Computed properties of Ag5Zn3 (Cmmm)

This crystal was built from Pt5Zn3 (Cmmm; itself a constructed crystal) by replacing Pt by Ag.

How was it computed?
We optimised the atoms and lattice with plane-wave PBEsol in VASP, keeping the symmetry. For comparison we relaxed it with the machine-learned potential MACE-MPA-0 and r2SCAN (VASP).

Computing times, on virtual CPUs of a shared AMD EPYC server
Method | k-points | One run
PBEsol (VASP) | 7×7×10 | 75 s on 2 CPUs
r2SCAN (VASP) | 7×7×10 | 2.2 min on 8 CPUs
MACE-MPA-0 | n/a | 1 s on 1 CPU
One run is the wall time to compute the 8-atom cell from scratch, at fixed geometry with those k-points, plus any analysis of its bands, orbitals and charges, which differs between methods.

The density of states is a broadened average over interpolated bands, and can be 20% or more from the value at the Fermi level itself.

What does the calculation predict?
Property | PBEsol | MACE-MPA-0 | r2SCAN
Formation energy (eV/atom) | −0.048 | −0.041 | −0.017
Volume per atom (Å³) | 15.60 | 16.68 | 16.06
Bulk modulus (GPa) | n/a | 78 | n/a
Density of states at E_F (states/eV per atom) | 0.27 | n/a | 0.26

It has no band gap in PBEsol.

What is known of its stability?
At 0 K, MACE-MPA-0 finds no imaginary vibration in a supercell of 64 atoms.

Where are the atoms?
Orthorhombic, Cmmm (No. 65), with a = 7.432 Å, b = 8.271 Å, c = 4.061 Å
Zn 2b (0, 1/2, 0), 4j (0, 0.235, 1/2)
Ag 2a (0, 0, 0), 4e (1/4, 1/4, 0), 4h (0.272, 0, 1/2)